Relaxed structures: amorphous SiO2/HfO2 with an oxide layer of 75% V and 25% Ra

Each slab has the added oxide between SiO2 below and HfO2 above. Learned potentials melted, quenched and relaxed it. DFT then relaxed only its middle, for up to 12 steps.

A slab (Hf24O113Ra2Si24V6), relaxed in r2SCAN:
169
Lattice="10.5 0 0 0 10.5 0 0 0 30" pbc="T T F"
O 6.755 5.609 5.295
O 3.919 6.022 5.285
O 9.316 6.219 5.303
O 10.026 8.776 5.302
O 8.464 3.611 5.47
O 1.366 6.71 5.468
O 8.96 0.891 5.684
Si 8.218 5.173 5.869
Si 10.4 7.28 5.87
O 2.693 2.35 5.982
O 5.055 3.831 6.036
Si 5.292 5.45 5.969
O 0.951 0.298 6.149
Si 9.948 10.167 6.152
Si 2.692 6.386 6.32
Si 8.991 2.382 6.389
O 4.995 1.237 6.677
Si 1.38 1.749 6.748
Si 4.161 2.634 6.654
O 0.071 2.704 6.661
O 3.12 7.67 7.214
O 5.401 6.365 7.336
O 5.299 9.043 7.288
O 2.547 5.173 7.413
O 8.339 5.241 7.488
O 10.437 7.407 7.5
O 8.08 2.36 7.743
O 9.418 9.768 7.65
Si 5.199 0.071 7.803
Si 4.609 7.704 7.871
O 3.86 3.095 8.176
O 1.715 1.569 8.311
O 6.625 0.3 8.51
Si 9.597 8.398 8.5
Si 3.162 4.442 8.741
O 3.906 0.121 8.781
O 8.208 7.57 8.769
Si 8.342 5.941 8.928
Si 7.498 1.55 9.009
Si 2.718 0.994 9.427
O 4.357 7.834 9.479
O 4.445 4.99 9.596
O 7.05 5.28 9.591
O 1.967 4.401 9.821
O 8.755 1.137 9.924
O 9.585 5.656 9.933
O 10.3 8.733 9.91
O 6.44 2.321 9.984
O 1.788 0.148 10.427
O 3.35 2.11 10.406
Si 5.779 5.138 10.519
Si 4.173 7.331 11.02
O 2.836 6.421 11.28
O 5.525 6.5 11.322
Si 2.124 4.958 11.353
Si 8.871 0.938 11.528
Si 10.036 8.826 11.525
Si 6.315 2.485 11.61
Si 9.733 5.799 11.561
O 6.035 4.071 11.707
O 8.774 9.833 11.804
Si 1.235 0.466 11.916
O 10.382 1.395 11.951
Si 3.438 2.321 11.995
O 0.639 5.091 11.971
O 9.794 7.346 12.031
O 7.665 1.798 12.214
O 2.986 3.869 12.231
O 4.211 8.42 12.231
O 8.441 5.221 12.311
O 4.975 1.914 12.38
O 0.781 9.477 12.369
O 2.408 1.269 12.734
V 7.637 5.742 13.886
V 4.647 7.811 13.89
O 6.03 6.783 13.985
O 3.204 6.987 14.493
O 7.482 4.326 14.645
O 8.816 6.485 14.716
O 4.866 9.122 14.8
O 7.101 1.051 15.096
O 2.392 4.437 15.308
V 2.79 5.888 15.868
O 9.746 0.646 15.986
Ra 4.446 0.904 16.17
O 5.456 3.46 16.297
V 7.978 0.794 16.418
Ra 9.729 4.483 16.443
O 4.309 5.913 16.784
O 1.63 6.257 17.045
O 7.05 5.676 17.145
V 5.598 4.811 17.174
O 7.144 9.99 17.181
O 1.045 2.231 17.305
O 7.813 2.282 17.345
O 1.503 9.992 17.255
V 0.302 0.697 17.409
O 9.364 0.376 18.52
O 3.564 1.195 18.749
O 5.847 4.322 18.925
O 3.218 4.372 18.933
O 3.259 7.823 18.922
O 8.52 7.801 18.945
O 0.69 4.399 18.992
O 8.448 4.442 19.022
O 6.016 7.864 19.03
O 0.741 7.828 19.091
O 6.314 0.892 19.186
Hf 2.014 6.118 19.244
Hf 7.291 9.488 19.204
O 1.094 0.819 19.332
Hf 2.086 2.671 19.302
Hf 7.27 2.716 19.274
Hf 7.342 6.202 19.33
Hf 2.013 9.419 19.255
Hf 4.688 0.916 20.463
O 8.785 2.428 20.514
Hf 9.901 4.367 20.526
Hf 4.621 7.892 20.497
Hf 9.858 7.853 20.546
Hf 9.986 0.767 20.552
Hf 4.524 4.383 20.582
O 3.514 9.701 20.608
O 8.713 9.657 20.702
O 3.463 2.628 20.84
O 3.461 6.132 20.759
O 8.74 6.125 20.828
O 6.011 6.066 20.926
O 6.005 9.575 20.944
O 0.767 2.684 20.971
O 6.008 2.735 20.954
O 0.769 6.073 20.957
O 0.771 9.518 20.995
O 4.862 0.859 22.647
O 10.112 0.864 22.644
O 4.866 4.36 22.647
O 10.116 4.365 22.646
O 4.868 7.865 22.65
O 10.119 7.857 22.648
O 2.137 0.859 22.84
O 7.387 0.86 22.844
O 2.141 4.36 22.842
O 7.391 4.361 22.841
O 2.146 7.859 22.841
O 7.393 7.858 22.843
Hf 1.023 2.61 23.128
Hf 6.273 2.611 23.131
Hf 1.025 6.11 23.131
Hf 6.277 6.109 23.131
Hf 1.026 9.608 23.127
Hf 6.274 9.608 23.132
Hf 3.608 0.858 24.229
Hf 8.858 0.86 24.229
Hf 3.608 4.357 24.231
Hf 8.86 4.36 24.23
Hf 3.612 7.858 24.232
Hf 8.862 7.859 24.231
O 4.9 2.609 24.599
O 10.15 2.612 24.597
O 4.903 6.107 24.6
O 10.154 6.109 24.603
O 4.903 9.61 24.605
O 10.152 9.612 24.595
O 2.459 2.607 24.657
O 7.71 2.611 24.658
O 2.462 6.11 24.661
O 7.713 6.109 24.66
O 2.461 9.607 24.656
O 7.712 9.608 24.657

A slab (Hf24O113Ra2Si24V6), relaxed in r2SCAN:
169
Lattice="10.5 0 0 0 10.5 0 0 0 30" pbc="T T F"
O 10.09 9.16 5.204
O 9.346 1.275 5.288
O 10.116 6.56 5.274
O 9.196 4.045 5.42
O 2.081 8.043 5.513
Si 0.441 7.893 5.785
O 7.469 5.895 5.954
Si 9.2 10.285 5.98
Si 9.087 5.543 6.065
O 4.703 9.292 6.104
O 7.614 9.796 6.076
Si 9.341 2.633 6.209
O 5.853 1.203 6.27
O 4.55 5.86 6.261
Si 3.198 8.731 6.586
Si 6.062 10.117 6.615
O 5.995 3.833 6.731
Si 6.083 5.442 6.727
O 0.166 2.857 7.111
Si 6.465 2.39 7.213
O 8.076 2.392 7.189
O 2.293 9.936 7.18
O 0.282 7.858 7.427
O 10.027 10.475 7.385
O 1.754 5.787 7.528
Si 3.392 6.002 7.462
O 9.614 5.577 7.642
O 3.493 7.612 7.738
Si 1.002 10.329 8.08
O 6.267 6.156 8.17
Si 0.398 6.431 8.237
O 6.15 9.936 8.232
O 3.85 4.76 8.432
O 1.461 1.271 8.661
O 6.029 2.026 8.731
Si 0.568 2.601 8.653
O 1.49 3.739 9.304
O 0.941 9.346 9.34
Si 6.333 0.426 9.489
O 9.703 2.351 9.469
Si 3.023 4.082 9.669
Si 6.237 5.986 9.771
O 0.312 6.536 9.855
O 7.86 0.477 10
O 5.854 4.437 10.006
O 3.886 2.761 10.081
O 5.004 0.213 10.34
Si 5.481 2.941 10.258
O 5.216 7.073 10.405
Si 9.158 1.335 10.6
O 7.63 6.073 10.557
O 3.08 5.144 10.827
Si 0.985 9.758 10.895
O 10.337 0.374 11.112
O 2.477 10.261 11.235
O 6.297 2.232 11.376
Si 0.22 6.889 11.5
Si 4.03 10.428 11.639
O 0.568 8.454 11.71
O 8.776 2.29 11.829
Si 5.134 7.545 11.991
Si 7.74 6.226 12.206
O 4.648 9.062 12.199
O 1.332 6.106 12.348
O 9.319 6.606 12.253
Si 2.849 5.55 12.377
O 6.661 7.435 12.526
O 4.078 1.129 12.692
O 4.005 6.641 12.683
V 7.465 2.022 12.991
O 7.25 5 13.132
O 7.364 0.448 13.165
O 3.001 4.335 13.373
O 5.888 2.593 13.917
Si 4.595 1.575 14.173
O 8.432 2.784 14.377
O 4.986 0.236 14.962
Hf 6.817 4.212 15.033
O 4.996 7.962 15.027
O 7.868 8.02 15.033
O 3.499 2.314 15.07
O 0.302 1.264 15.161
O 0.8 3.852 15.305
V 10.057 2.668 15.42
Hf 2.812 4.248 15.367
Hf 6.573 9.575 15.444
O 2.975 6.24 15.547
O 5.025 4.822 15.744
O 7.819 0.489 15.796
O 8.317 5.277 15.778
V 4.457 6.922 16.185
V 7.979 6.909 16.323
O 6.514 2.941 16.739
Ra 2.56 0.217 16.758
O 6.384 6.75 16.901
O 9.557 2.668 17.069
O 6.278 9.344 17.336
O 3.272 3.792 17.373
O 9.109 7.468 17.444
O 3.734 7.905 17.361
Hf 7.938 1.294 17.598
V 5.096 3.615 17.655
O 9.28 0.129 18.414
O 5.543 4.868 18.538
O 1.26 1.739 18.896
O 4.65 2.445 18.904
O 1.038 4.349 18.925
O 1.355 9.356 18.863
O 6.705 0.63 19.063
Hf 9.86 8.698 19.094
V 6.226 9.193 19.145
O 4.362 10.166 19.064
O 8.126 2.69 19.215
Hf 10.077 2.957 19.377
Hf 2.689 3.151 19.388
Hf 3.231 8.383 19.443
O 7.776 8.547 19.413
O 5.276 7.844 19.61
O 2.519 6.69 19.904
O 10.104 6.909 19.944
Ra 7.565 5.925 20.078
Hf 1.17 0.327 20.544
Hf 4.811 0.926 20.631
Hf 1.008 5.622 20.551
Hf 7.884 1.081 20.741
O 2.895 1.575 20.748
O 9.96 1.58 20.814
O 9.871 4.265 20.927
O 9.996 9.519 20.924
O 2.635 4.221 20.997
O 6.3 9.905 21.009
O 2.718 9.45 21.068
O 6.323 2.151 21.206
O 1.065 0.226 22.661
O 4.576 0.221 22.666
O 8.076 0.225 22.663
O 1.059 5.474 22.659
O 4.575 5.47 22.66
O 8.064 5.476 22.662
O 4.568 2.944 22.85
O 1.07 8.2 22.848
O 1.065 2.95 22.852
O 8.065 2.949 22.854
O 4.573 8.197 22.853
O 8.071 8.198 22.859
Hf 2.816 4.064 23.14
Hf 6.317 4.067 23.144
Hf 9.814 4.068 23.142
Hf 2.821 9.316 23.145
Hf 6.324 9.316 23.148
Hf 9.821 9.32 23.145
Hf 1.065 1.483 24.244
Hf 4.569 1.483 24.245
Hf 8.068 1.482 24.245
Hf 1.067 6.733 24.239
Hf 4.57 6.73 24.242
Hf 8.07 6.73 24.246
O 2.818 0.191 24.612
O 6.324 0.192 24.616
O 9.821 0.192 24.619
O 2.817 5.441 24.604
O 6.319 5.441 24.618
O 9.815 5.442 24.614
O 2.817 2.632 24.67
O 6.314 2.634 24.674
O 9.816 2.634 24.672
O 2.818 7.88 24.67
O 6.318 7.882 24.675
O 9.823 7.883 24.672

A slab (Hf24O113Ra2Si24V6), relaxed in r2SCAN:
169
Lattice="10.5 0 0 0 10.5 0 0 0 30" pbc="T T F"
O 8.869 8.301 5.258
O 10.175 5.834 5.379
O 0.759 0.532 5.515
O 6.502 7.397 5.505
O 6.655 10.052 5.508
O 6.299 2.237 5.644
O 0.396 3.266 5.561
O 8.28 4 5.659
O 0.887 8.255 5.819
Si 10.03 7.358 5.946
Si 7.415 8.677 5.902
Si 9.808 4.388 6.053
O 5.803 4.938 6.057
Si 6.811 3.659 6.251
Si 0.844 1.93 6.366
Si 6.358 0.833 6.489
Si 0.954 9.727 6.501
Si 6.037 6.415 6.7
O 2.39 1.992 6.929
O 4.859 0.7 7.205
O 2.43 9.941 7.169
O 4.779 7.23 7.342
O 7.738 0.859 7.388
O 9.678 7.114 7.509
O 7.6 8.695 7.544
O 10.159 9.803 7.523
Si 3.263 0.778 7.639
O 10.222 1.77 7.565
O 9.866 4.404 7.668
O 6.827 3.411 7.847
O 7.197 6.24 7.859
Si 9.21 0.554 8.034
Si 8.287 7.394 8.277
O 2.878 5.903 8.409
O 4.265 3.652 8.666
Si 3.914 7.117 8.685
O 1.56 3.839 9.026
Si 5.82 3.376 9.081
Si 10.449 4.029 9.106
Si 2.993 4.508 9.215
O 3.126 0.937 9.255
O 3.028 8.342 9.264
O 8.926 0.29 9.607
O 5.958 1.932 9.778
O 8.616 7.6 9.833
O 10.037 2.695 9.934
O 4.892 6.72 9.927
O 6.342 4.462 10.143
O 9.862 5.19 10.08
O 0.729 8.05 10.569
Si 2.307 8.368 10.737
O 3.292 4.823 10.791
Si 2.901 0.852 10.867
Si 9.684 7.875 11.051
Si 8.666 0.21 11.213
O 1.712 1.879 11.35
Si 4.175 6.118 11.267
O 2.441 9.865 11.307
Si 5.874 1.575 11.356
Si 0.157 2.402 11.418
O 7.101 0.526 11.614
O 4.34 1.095 11.611
Si 9.521 5.081 11.68
O 3.107 7.288 11.711
O 9.096 9.23 11.727
Si 6.454 4.446 11.752
O 9.658 1.254 11.98
O 7.986 4.763 12.125
O 9.716 6.638 12.123
O 10.487 3.85 12.19
O 6.104 2.931 12.254
O 5.351 5.567 12.265
O 9.711 2.746 14.772
O 0.202 8.665 14.769
O 5.35 9.178 14.869
O 0.991 4.713 15.052
O 8.066 9.697 15.191
V 0.377 3.36 15.74
V 9.752 9.524 15.756
V 6.537 9.016 15.908
O 1.91 2.201 16.097
O 4.746 2.512 16.088
O 8.819 5.896 16.127
O 10.465 0.586 16.203
Ra 7.643 2.087 16.415
Ra 1.399 6.852 16.482
O 6.584 7.349 16.561
V 3.501 2.792 17.067
V 7.57 6.01 17.114
O 2.296 9.736 17.137
V 1.496 0.701 17.227
O 10.049 3.739 17.238
O 6.604 4.592 17.162
O 9.786 8.734 17.245
O 6.261 10.017 17.244
O 2.989 4.401 17.272
O 2.789 1.478 18.174
O 0.6 0.576 18.785
O 4.557 3.052 18.825
O 8.12 5.766 18.859
O 8.092 0.401 19.035
O 1.097 5.721 19.042
O 4.583 8.301 18.97
O 8.031 3.185 19.064
O 8.009 8.356 19.085
O 4.644 0.262 19.234
O 1.109 3.216 19.222
O 4.569 5.55 19.202
O 1.109 8.517 19.172
Hf 9.864 4.227 19.303
Hf 6.238 4.284 19.315
Hf 2.981 9.481 19.328
Hf 9.714 9.466 19.345
Hf 6.332 9.568 19.351
Hf 2.789 4.381 19.457
Hf 1.05 1.714 20.587
Hf 4.535 1.699 20.576
Hf 8.05 1.709 20.571
Hf 1.071 7.023 20.607
Hf 4.6 6.981 20.597
Hf 8.057 6.968 20.609
O 6.228 2.825 20.749
O 9.796 2.81 20.81
O 2.889 8.098 20.842
O 2.677 0.291 20.923
O 2.883 2.86 20.863
O 6.3 8.087 20.861
O 9.786 8.075 20.85
O 6.401 0.301 21.043
O 9.855 0.278 21.006
O 6.436 5.522 20.976
O 9.769 5.54 20.962
O 2.763 5.601 21.07
O 1.06 1.44 22.693
O 4.563 1.435 22.692
O 8.068 1.439 22.697
O 1.063 6.69 22.705
O 4.565 6.685 22.702
O 8.071 6.688 22.701
O 1.067 4.163 22.901
O 4.563 4.159 22.891
O 8.068 4.162 22.896
O 1.067 9.41 22.893
O 4.568 9.408 22.887
O 8.072 9.411 22.891
Hf 2.818 0.025 23.173
Hf 6.319 0.026 23.176
Hf 9.819 0.029 23.179
Hf 2.816 5.277 23.189
Hf 6.316 5.276 23.182
Hf 9.817 5.279 23.189
Hf 1.065 2.688 24.283
Hf 4.564 2.688 24.278
Hf 8.066 2.69 24.283
Hf 1.068 7.944 24.288
Hf 4.569 7.942 24.283
Hf 8.07 7.942 24.284
O 2.813 1.394 24.644
O 6.315 1.395 24.649
O 9.815 1.397 24.654
O 2.817 3.836 24.716
O 6.312 3.836 24.706
O 9.815 3.839 24.715
O 2.818 6.649 24.659
O 6.321 6.646 24.654
O 9.817 6.649 24.663
O 2.821 9.091 24.706
O 6.319 9.088 24.704
O 9.819 9.093 24.711

A slab (Hf24O113Ra2Si24V6), relaxed in r2SCAN:
169
Lattice="10.5 0 0 0 10.5 0 0 0 30" pbc="T T F"
O 4.819 0.511 5.248
O 2.461 5.691 5.411
O 5.513 8.206 5.399
O 1.726 8.403 5.515
O 7.354 10.024 5.515
O 10.147 10.12 5.488
O 2.208 0.648 5.576
O 3.628 3.132 5.602
O 5.112 5.533 5.588
O 7.657 6.452 5.553
O 10.402 6.494 5.782
Si 5.764 9.775 5.843
Si 3.611 1.467 5.924
Si 3.704 4.766 6.014
Si 6.106 6.777 5.991
Si 1.471 6.856 6.049
Si 1.202 9.896 5.994
Si 8.765 9.824 6.332
Si 8.962 6.721 6.523
O 8.879 8.307 6.928
O 5.441 9.821 7.45
O 8.666 0.412 7.522
O 3.866 1.414 7.525
O 3.632 4.993 7.635
O 6.324 6.992 7.597
O 1.096 9.805 7.599
O 8.414 3.063 7.67
O 1.766 6.825 7.658
O 8.94 5.704 7.803
Si 5.03 0.634 8.341
Si 7.987 1.631 8.319
O 6.371 1.542 8.392
Si 3.048 6.274 8.479
O 1.38 1.605 8.62
Si 8.961 4.293 8.6
O 4.09 7.516 8.678
Si 1.155 0.027 8.996
O 0.04 3.918 8.96
Si 5.668 7.414 9.001
Si 1.175 2.856 9.642
O 4.445 0.555 9.826
O 6.128 8.771 9.758
O 10.338 0.026 9.937
O 8.339 1.734 9.92
O 2.657 3.472 9.921
O 7.973 4.473 9.872
O 2.384 6.01 9.912
O 2.189 9.626 9.889
O 6.046 6.274 10.058
O 5.325 3.838 10.17
Si 6.553 4.834 10.551
Si 3.905 3.657 10.952
O 0.917 2.078 11.079
O 7.907 9.989 11.172
Si 6.511 9.223 11.259
Si 0.201 0.635 11.424
Si 4.359 0.736 11.433
Si 8.113 1.089 11.39
Si 2.513 6.171 11.509
Si 2.24 9.287 11.491
O 4.136 2.292 11.825
O 2.772 7.782 11.765
O 3.642 5.009 11.861
O 5.601 10.354 11.962
O 3.193 10.406 12.134
O 6.726 4.841 12.153
O 6.468 7.939 12.244
O 0.844 9.824 12.152
O 9.451 1.13 12.277
O 7.055 1.911 12.318
O 1.212 5.813 12.357
O 9.003 5.552 13.276
Si 7.508 5.082 13.541
V 6.031 7.747 13.933
V 7.026 2.058 14.109
Hf 0.289 5.714 14.082
O 4.462 7.779 14.251
O 6.665 6.188 14.427
O 7.432 3.748 14.48
O 0.567 3.74 14.636
O 8.129 1.157 14.767
O 0.543 7.689 14.763
O 6.782 9.068 14.768
O 5.509 1.704 14.912
O 2.174 5.538 15.392
V 1.791 3.953 15.801
O 3.174 2.837 15.854
O 9.589 6.023 15.981
O 3.602 0.085 16.179
V 10.171 7.562 16.225
V 4.312 1.529 16.25
O 8.972 8.84 16.491
V 7.239 9.154 16.499
Ra 3.425 7.908 16.931
O 6.744 0.111 17.093
O 6.362 7.919 17.179
O 1.081 3.988 17.316
O 0.753 7.579 17.529
O 4.958 1.806 17.791
Ra 6.379 4.354 17.917
O 4.837 6.345 18.879
O 7.415 2.195 19.105
O 7.599 6.291 19.119
O 4.932 9.361 19.059
Hf 6.248 0.551 19.214
O 2.294 2.314 19.23
O 2.253 6.005 19.183
O 7.511 9.415 19.234
Hf 1.147 4.175 19.349
O 2.232 9.407 19.257
O 10.29 9.545 19.29
Hf 6.19 7.736 19.502
O 10.274 2.654 19.623
Hf 0.903 7.702 19.645
O 10.287 5.58 19.709
Hf 0.893 0.73 19.756
O 4.656 4.109 20.402
O 4.721 0.862 20.577
Hf 3.711 5.947 20.588
Hf 8.588 2.328 20.718
Hf 3.639 9.447 20.689
Hf 3.574 2.513 20.771
Hf 8.66 6.045 20.752
Hf 8.842 9.461 20.765
O 4.763 7.703 21.018
O 9.937 7.724 21.002
O 9.936 0.703 21.122
O 2.213 0.641 21.248
O 7.385 0.634 21.167
O 2.149 4.17 21.174
O 7.865 4.184 21.177
O 2.236 7.702 21.191
O 7.423 7.738 21.245
O 3.391 2.437 22.864
O 8.643 2.437 22.882
O 3.386 5.936 22.863
O 8.638 5.941 22.881
O 3.392 9.45 22.865
O 8.647 9.447 22.882
O 0.861 2.437 23.068
O 6.117 2.439 23.074
O 0.858 5.936 23.064
O 6.113 5.941 23.068
O 0.864 9.439 23.07
O 6.118 9.442 23.073
Hf 1.974 4.187 23.347
Hf 1.973 7.688 23.346
Hf 1.978 0.689 23.35
Hf 7.233 0.69 23.367
Hf 7.228 4.19 23.364
Hf 7.228 7.69 23.365
Hf 4.638 2.438 24.454
Hf 9.895 2.435 24.464
Hf 4.636 5.939 24.452
Hf 9.892 5.935 24.463
Hf 4.64 9.442 24.453
Hf 9.897 9.437 24.465
O 3.347 0.694 24.825
O 8.601 0.689 24.843
O 3.344 4.19 24.821
O 8.597 4.188 24.838
O 3.344 7.691 24.815
O 8.598 7.69 24.838
O 0.544 0.686 24.885
O 5.787 0.689 24.887
O 0.54 4.186 24.882
O 5.783 4.192 24.882
O 0.54 7.683 24.88
O 5.783 7.689 24.883

A slab (Hf24O113Ra2Si24V6), relaxed in r2SCAN:
169
Lattice="10.5 0 0 0 10.5 0 0 0 30" pbc="T T F"
O 3.032 5.545 5.301
O 1.016 7.548 5.336
O 3.666 2.724 5.378
O 10.329 9.98 5.527
O 8.821 7.913 5.602
O 6.169 8.656 5.726
O 4.324 0.111 5.763
O 1.853 0.997 5.909
O 9.912 2.078 6.022
O 6.963 6.157 5.966
Si 2.386 6.914 5.983
O 3.54 8.05 5.964
Si 10.304 8.427 6.005
Si 3.625 4.202 6.067
Si 3.38 1.358 6.23
Si 0.332 0.782 6.345
Si 7.364 7.682 6.27
Si 4.714 9.126 6.307
O 5.187 4.408 6.435
O 7.902 3.769 6.455
O 10.488 4.592 6.746
Si 6.7 4.818 6.812
Si 9.413 3.357 6.89
O 2.556 3.998 7.291
O 1.871 6.428 7.467
O 10.494 8.426 7.635
Si 1.29 4.928 7.703
O 3.558 1.579 7.836
O 0.295 0.471 7.948
O 7.48 7.823 7.869
O 4.841 9.188 7.909
O 6.757 5.049 8.423
O 9.469 2.91 8.451
Si 10.331 9.633 8.724
O 4.723 3.605 9.051
Si 4.291 2.022 9.162
O 5.463 0.903 9.341
O 1.196 4.68 9.347
Si 7.754 8.402 9.337
O 8.826 9.63 9.273
Si 5.157 9.8 9.381
Si 6.095 4.258 9.659
Si 8.823 3.314 9.885
O 0.894 9.554 9.932
O 7.209 3.124 10.043
O 6.439 9.055 9.971
O 9.079 4.871 10.131
O 8.199 7.198 10.249
O 0.199 7.127 10.291
O 3.26 1.74 10.353
O 3.98 9.508 10.462
Si 9.408 6.259 10.848
Si 1.636 4.772 10.931
O 5.681 5.166 10.917
O 9.599 2.434 10.996
O 3.057 5.53 11.083
Si 0.77 8.431 11.068
Si 2.523 1.915 11.746
O 1.845 3.357 11.684
Si 4.484 5.79 11.829
O 2.168 8.181 11.802
Si 3.702 8.662 11.811
O 0.404 5.34 11.884
O 4.68 7.395 11.897
O 1.291 0.879 12.041
O 10.15 8.822 12.165
V 10.164 1.569 12.407
O 8.905 6.464 12.427
O 8.819 0.552 12.787
O 3.618 1.816 12.959
Si 9.19 7.926 13.115
O 3.877 9.563 13.176
O 6.274 0.429 13.336
O 4.56 5.197 13.322
O 7.807 8.705 13.315
O 10.395 2.524 13.661
Si 7.725 10.278 13.738
V 4.58 0.551 13.761
V 10.471 5.657 13.781
O 10.153 7.368 14.31
O 1.426 5.306 14.386
O 9.343 4.778 14.65
V 5.018 5.07 15.066
O 8.136 10.335 15.244
O 4.402 0.788 15.338
O 6.648 5.373 15.359
O 4.777 3.482 15.475
O 7.249 2.435 15.919
O 0.346 0.22 15.973
Ra 1.844 3.14 15.953
O 3.989 6.007 16.098
Hf 8.165 4.192 16.322
O 5.784 8.941 16.329
Hf 8.765 1.106 16.631
O 2.108 8.323 16.587
O 9.685 2.92 16.779
V 0.745 9.349 16.898
O 9.887 8.332 17.096
Hf 5.595 2.232 17.312
Hf 3.044 6.852 17.716
O 6.923 0.69 17.779
O 3.815 3.135 17.805
V 5.819 9.433 17.828
O 6.759 3.863 17.917
O 8.753 5.46 17.86
O 4.523 0.224 18.027
O 1.586 5.488 17.996
O 9.34 0.524 18.368
O 1.206 9.994 18.439
Hf 8.671 7.386 18.462
O 7.426 8.948 18.542
O 4.772 8.123 18.71
O 4.27 5.663 18.933
O 5.518 2.157 19.496
Hf 7.781 4.366 19.617
O 7.14 6.561 19.558
O 2.155 7.426 19.621
Hf 4.14 3.659 19.687
Hf 7.908 0.479 19.799
Ra 0.506 2.142 19.805
O 10.092 7.402 19.808
O 8.23 2.444 19.851
Hf 0.956 5.761 19.895
Hf 4.287 0.571 20.052
Hf 0.93 8.998 20.12
O 3.037 2.089 20.227
Hf 5.296 6.737 20.152
O 9.738 4.686 20.416
O 6.097 10.125 20.536
O 2.467 4.644 20.59
O 5.94 4.653 20.583
O 2.662 9.896 20.631
O 9.656 10.01 20.607
O 0.885 0.825 22.213
O 4.392 0.827 22.208
O 7.895 0.821 22.217
O 0.881 6.072 22.213
O 4.391 6.072 22.209
O 7.887 6.071 22.213
O 0.885 3.548 22.402
O 7.886 3.543 22.402
O 4.388 3.55 22.402
O 0.89 8.8 22.404
O 4.394 8.802 22.393
O 7.896 8.797 22.404
Hf 2.636 4.668 22.695
Hf 6.139 4.668 22.696
Hf 9.635 4.667 22.695
Hf 2.642 9.919 22.691
Hf 6.146 9.92 22.691
Hf 9.642 9.92 22.702
Hf 0.888 2.083 23.794
Hf 4.39 2.085 23.791
Hf 7.888 2.083 23.797
Hf 0.886 7.334 23.794
Hf 4.389 7.337 23.786
Hf 7.888 7.332 23.795
O 2.644 0.795 24.159
O 6.14 0.796 24.16
O 9.643 0.794 24.174
O 2.637 3.236 24.222
O 6.137 3.237 24.226
O 9.636 3.235 24.222
O 2.637 6.047 24.159
O 6.14 6.046 24.165
O 9.637 6.043 24.165
O 2.643 8.486 24.216
O 6.137 8.487 24.217
O 9.639 8.485 24.23
